Relaxed structures from a DFT study of SiHCl2 adsorbed on Si-terminated Mo3Si(110)

They can include metastable forms and reference structures, such as a clean host or a free molecule. Learned potentials proposed many of the starting structures, and made any amorphous part.

A slab (Cl2HMo48Si25), relaxed in rev-vdW-DF2 with the first 32 atoms held:
76
Lattice="11.9807 0 0 -3.9936 11.2955 0 0 0 22.5" pbc="T T F"
Si 5.99 0 6
Si 9.984 1.412 6
Si 1.997 2.824 6
Si 5.99 4.236 6
Si -1.997 5.648 6
Si 1.997 7.06 6
Si 5.99 8.472 6
Si -1.997 9.884 6
Mo 0.499 0.706 6.865
Mo 3.494 0.706 6.865
Mo -0.499 3.53 6.865
Mo 8.486 3.53 6.865
Mo 4.493 6.354 6.865
Mo 7.488 6.354 6.865
Mo 0.499 9.178 6.865
Mo 3.494 9.178 6.865
Mo 7.987 0.706 7.729
Mo 5.99 2.118 7.729
Mo 3.994 3.53 7.729
Mo 1.997 4.942 7.729
Mo 0 6.354 7.729
Mo -1.997 7.766 7.729
Mo 7.987 9.178 7.729
Mo 5.99 10.589 7.729
Mo 1.498 2.118 8.594
Mo 10.483 2.118 8.594
Mo 6.489 4.942 8.594
Mo 9.485 4.942 8.594
Mo 2.496 7.766 8.594
Mo 5.491 7.766 8.594
Mo -1.498 10.589 8.594
Mo 1.498 10.589 8.594
Si 0.012 0.004 9.439
Si 3.989 1.403 9.428
Si 7.992 2.834 9.43
Si -0.011 4.231 9.438
Si 3.996 5.668 9.444
Si 7.98 7.051 9.442
Si 0.005 8.485 9.441
Si 3.988 9.862 9.447
Mo 9.426 0.613 10.312
Mo 6.552 0.788 10.319
Mo 5.429 3.447 10.319
Mo 2.555 3.624 10.314
Mo 1.411 6.295 10.322
Mo -1.467 6.456 10.304
Mo -2.539 9.076 10.309
Mo 6.572 9.236 10.324
Mo 2.007 0.728 11.142
Mo 9.975 3.51 11.143
Mo 0.001 2.118 11.154
Mo 7.977 4.94 11.16
Mo 5.987 6.351 11.176
Mo 3.99 7.761 11.174
Mo 1.995 9.174 11.18
Mo 0.009 10.593 11.157
Mo 4.448 2.055 12.103
Mo 7.532 2.177 12.105
Mo 0.444 4.867 12.09
Mo 3.526 5.015 12.115
Mo 4.464 10.524 12.118
Mo 7.553 10.667 12.088
Mo -0.482 7.88 12.237
Mo 8.445 7.654 12.255
Si -1.943 5.643 12.631
Si -2.043 9.889 12.639
Si 6.041 0.062 12.691
Si 9.94 1.343 12.683
Si 2.044 2.893 12.683
Si 5.939 4.17 12.692
Si 1.922 6.996 12.718
Si 6.05 8.54 12.708
H 8.556 7.737 14.095
Si -1.759 7.759 14.373
Cl -1.761 6.112 15.71
Cl -1.884 9.361 15.758

A slab (Cl2HMo48Si25), relaxed in rev-vdW-DF2 with the first 32 atoms held:
76
Lattice="11.9807 0 0 -3.9936 11.2955 0 0 0 22.5" pbc="T T F"
Si 5.99 0 6
Si 9.984 1.412 6
Si 1.997 2.824 6
Si 5.99 4.236 6
Si -1.997 5.648 6
Si 1.997 7.06 6
Si 5.99 8.472 6
Si -1.997 9.884 6
Mo 0.499 0.706 6.865
Mo 3.494 0.706 6.865
Mo -0.499 3.53 6.865
Mo 8.486 3.53 6.865
Mo 4.493 6.354 6.865
Mo 7.488 6.354 6.865
Mo 0.499 9.178 6.865
Mo 3.494 9.178 6.865
Mo 7.987 0.706 7.729
Mo 5.99 2.118 7.729
Mo 3.994 3.53 7.729
Mo 1.997 4.942 7.729
Mo 0 6.354 7.729
Mo -1.997 7.766 7.729
Mo 7.987 9.178 7.729
Mo 5.99 10.589 7.729
Mo 1.498 2.118 8.594
Mo 10.483 2.118 8.594
Mo 6.489 4.942 8.594
Mo 9.485 4.942 8.594
Mo 2.496 7.766 8.594
Mo 5.491 7.766 8.594
Mo -1.498 10.589 8.594
Mo 1.498 10.589 8.594
Si 0.014 0.005 9.439
Si 3.983 1.398 9.431
Si 7.986 2.822 9.446
Si -0.013 4.221 9.439
Si 3.993 5.662 9.439
Si 7.977 7.043 9.439
Si 3.984 9.869 9.431
Si 0.003 8.476 9.45
Mo 9.436 0.617 10.312
Mo 5.424 3.454 10.312
Mo 2.553 3.614 10.312
Mo 1.405 6.289 10.316
Mo -1.447 6.425 10.295
Mo -2.526 9.068 10.316
Mo 6.55 9.259 10.312
Mo 6.533 0.767 10.362
Mo 2.005 9.169 11.135
Mo -0.011 10.594 11.135
Mo 1.992 0.709 11.152
Mo -0.004 2.115 11.162
Mo 9.976 3.524 11.166
Mo 7.984 4.933 11.166
Mo 5.989 6.349 11.162
Mo 3.998 7.763 11.152
Mo 4.453 2.067 12.088
Mo 7.549 2.204 12.09
Mo 0.448 4.872 12.086
Mo 3.54 4.995 12.11
Mo 8.437 7.694 12.086
Mo 4.458 10.535 12.088
Mo 7.523 10.65 12.11
Mo -0.377 7.938 12.258
Si 9.939 1.345 12.694
Si 2.042 2.883 12.684
Si 5.942 4.171 12.694
Si -1.924 5.751 12.67
Si 1.982 6.959 12.682
Si 6.032 8.534 12.684
Si -2.087 9.836 12.682
Si 6.035 0.063 12.773
Si 0.738 9.517 13.834
H -0.317 8.024 14.038
Cl 2.187 8.764 15.212
Cl -0.456 10.633 15.21

A slab (Cl2HMo48Si25), relaxed in rev-vdW-DF2 with the first 32 atoms held:
76
Lattice="11.9807 0 0 -3.9936 11.2955 0 0 0 22.5" pbc="T T F"
Si 5.99 0 6
Si 9.984 1.412 6
Si 1.997 2.824 6
Si 5.99 4.236 6
Si -1.997 5.648 6
Si 1.997 7.06 6
Si 5.99 8.472 6
Si -1.997 9.884 6
Mo 0.499 0.706 6.865
Mo 3.494 0.706 6.865
Mo -0.499 3.53 6.865
Mo 8.486 3.53 6.865
Mo 4.493 6.354 6.865
Mo 7.488 6.354 6.865
Mo 0.499 9.178 6.865
Mo 3.494 9.178 6.865
Mo 7.987 0.706 7.729
Mo 5.99 2.118 7.729
Mo 3.994 3.53 7.729
Mo 1.997 4.942 7.729
Mo 0 6.354 7.729
Mo -1.997 7.766 7.729
Mo 7.987 9.178 7.729
Mo 5.99 10.589 7.729
Mo 1.498 2.118 8.594
Mo 10.483 2.118 8.594
Mo 6.489 4.942 8.594
Mo 9.485 4.942 8.594
Mo 2.496 7.766 8.594
Mo 5.491 7.766 8.594
Mo -1.498 10.589 8.594
Mo 1.498 10.589 8.594
Si 0.005 0.007 9.445
Si 3.982 1.403 9.433
Si 8.003 2.835 9.442
Si -0.016 4.226 9.444
Si 4 5.657 9.43
Si 7.978 7.054 9.439
Si 0.004 8.482 9.436
Si 3.994 9.87 9.44
Mo 9.454 0.607 10.323
Mo 6.557 0.792 10.311
Mo 5.431 3.442 10.317
Mo 2.551 3.613 10.318
Mo 1.431 6.265 10.316
Mo -1.469 6.449 10.321
Mo -2.573 9.111 10.303
Mo 6.57 9.255 10.324
Mo 3.985 7.752 11.147
Mo 0.012 10.601 11.141
Mo 1.992 0.705 11.167
Mo -0.001 2.119 11.175
Mo 9.984 3.539 11.168
Mo 7.983 4.939 11.168
Mo 5.987 6.343 11.151
Mo 2 9.176 11.153
Mo 4.447 2.053 12.1
Mo 7.527 2.171 12.114
Mo 0.442 4.888 12.115
Mo 3.537 5.003 12.105
Mo -0.433 7.842 12.076
Mo 4.443 10.502 12.093
Mo 8.383 7.681 12.227
Mo 7.576 10.696 12.218
Si -1.992 9.794 12.639
Si 6.039 0.06 12.681
Si 9.921 1.352 12.689
Si 2.038 2.891 12.69
Si 5.945 4.174 12.691
Si -1.965 5.739 12.715
Si 1.954 6.994 12.686
Si 5.998 8.514 12.665
Si 8.32 8.286 14.655
Cl 7.697 10.463 14.832
H -2.473 8.387 15.563
Cl 6.87 7.382 15.89

A slab (Cl2HMo48Si25), relaxed in rev-vdW-DF2 with the first 32 atoms held:
76
Lattice="11.9807 0 0 -3.9936 11.2955 0 0 0 22.5" pbc="T T F"
Si 5.99 0 6
Si 9.984 1.412 6
Si 1.997 2.824 6
Si 5.99 4.236 6
Si -1.997 5.648 6
Si 1.997 7.06 6
Si 5.99 8.472 6
Si -1.997 9.884 6
Mo 0.499 0.706 6.865
Mo 3.494 0.706 6.865
Mo -0.499 3.53 6.865
Mo 8.486 3.53 6.865
Mo 4.493 6.354 6.865
Mo 7.488 6.354 6.865
Mo 0.499 9.178 6.865
Mo 3.494 9.178 6.865
Mo 7.987 0.706 7.729
Mo 5.99 2.118 7.729
Mo 3.994 3.53 7.729
Mo 1.997 4.942 7.729
Mo 0 6.354 7.729
Mo -1.997 7.766 7.729
Mo 7.987 9.178 7.729
Mo 5.99 10.589 7.729
Mo 1.498 2.118 8.594
Mo 10.483 2.118 8.594
Mo 6.489 4.942 8.594
Mo 9.485 4.942 8.594
Mo 2.496 7.766 8.594
Mo 5.491 7.766 8.594
Mo -1.498 10.589 8.594
Mo 1.498 10.589 8.594
Si 0.016 0.01 9.444
Si 3.977 1.401 9.442
Si 7.998 2.833 9.433
Si -0.005 4.229 9.444
Si 3.993 5.662 9.44
Si 7.983 7.05 9.436
Si 0.009 8.478 9.439
Si 3.987 9.875 9.43
Mo 9.43 0.623 10.318
Mo 6.55 0.794 10.317
Mo 5.424 3.443 10.311
Mo 2.527 3.628 10.323
Mo 1.417 6.276 10.323
Mo -1.42 6.42 10.303
Mo -2.525 9.083 10.321
Mo 6.557 9.266 10.316
Mo 7.976 4.93 11.142
Mo 4.003 7.78 11.147
Mo 1.996 0.698 11.169
Mo 0.001 2.117 11.175
Mo 9.989 3.531 11.167
Mo 5.987 6.355 11.153
Mo 2 9.188 11.15
Mo 0.005 10.592 11.167
Mo 4.454 2.065 12.114
Mo 7.534 2.183 12.1
Mo 3.544 5.03 12.093
Mo 8.421 7.689 12.075
Mo 4.45 10.529 12.105
Mo 7.545 10.644 12.115
Mo 0.412 4.836 12.218
Mo -0.396 7.852 12.226
Si -2.001 5.739 12.639
Si 6.036 0.062 12.691
Si 9.943 1.345 12.69
Si 2.06 2.884 12.689
Si 5.941 4.176 12.681
Si 1.99 7.018 12.664
Si 6.033 8.537 12.686
Si -2.029 9.793 12.716
Si -0.331 7.25 14.654
Cl 0.289 5.073 14.832
H -1.516 7.155 15.566
Cl 1.123 8.151 15.887

A slab (Cl2HMo48Si25), relaxed in rev-vdW-DF2 with the first 32 atoms held:
76
Lattice="11.9807 0 0 -3.9936 11.2955 0 0 0 22.5" pbc="T T F"
Si 5.99 0 6
Si 9.984 1.412 6
Si 1.997 2.824 6
Si 5.99 4.236 6
Si -1.997 5.648 6
Si 1.997 7.06 6
Si 5.99 8.472 6
Si -1.997 9.884 6
Mo 0.499 0.706 6.865
Mo 3.494 0.706 6.865
Mo -0.499 3.53 6.865
Mo 8.486 3.53 6.865
Mo 4.493 6.354 6.865
Mo 7.488 6.354 6.865
Mo 0.499 9.178 6.865
Mo 3.494 9.178 6.865
Mo 7.987 0.706 7.729
Mo 5.99 2.118 7.729
Mo 3.994 3.53 7.729
Mo 1.997 4.942 7.729
Mo 0 6.354 7.729
Mo -1.997 7.766 7.729
Mo 7.987 9.178 7.729
Mo 5.99 10.589 7.729
Mo 1.498 2.118 8.594
Mo 10.483 2.118 8.594
Mo 6.489 4.942 8.594
Mo 9.485 4.942 8.594
Mo 2.496 7.766 8.594
Mo 5.491 7.766 8.594
Mo -1.498 10.589 8.594
Mo 1.498 10.589 8.594
Si 0.001 0.018 9.444
Si 3.992 1.41 9.449
Si 8.003 2.846 9.433
Si -0.003 4.221 9.436
Si 4.011 5.654 9.444
Si 7.974 7.052 9.435
Si 0.004 8.478 9.423
Si 3.992 9.882 9.449
Mo 9.406 0.641 10.332
Mo 6.552 0.796 10.264
Mo 5.456 3.434 10.332
Mo 2.583 3.597 10.327
Mo 1.444 6.262 10.316
Mo -1.435 6.442 10.316
Mo -2.564 9.096 10.316
Mo 6.524 9.281 10.327
Mo 1.994 9.157 11.139
Mo -0.018 10.58 11.14
Mo 1.997 0.71 11.169
Mo 0.007 2.129 11.162
Mo 9.994 3.544 11.16
Mo 7.997 4.957 11.16
Mo 5.998 6.365 11.161
Mo 3.997 7.767 11.169
Mo 0.464 4.882 12.112
Mo 3.568 5.013 12.106
Mo 8.442 7.712 12.111
Mo -0.453 7.832 12.097
Mo 7.53 10.682 12.107
Mo 4.442 2.014 12.203
Mo 7.556 2.216 12.197
Mo 4.414 10.509 12.198
Si 6.014 0.032 12.54
Si 9.943 1.366 12.698
Si 2.052 2.902 12.699
Si 5.961 4.184 12.697
Si -1.948 5.717 12.69
Si 1.958 6.992 12.687
Si 6.045 8.55 12.698
Si -2.047 9.825 12.687
Si 7.178 1.693 14.576
Cl 4.984 1.653 14.986
Cl 3.868 10.913 15.004
H 7.602 2.309 15.876
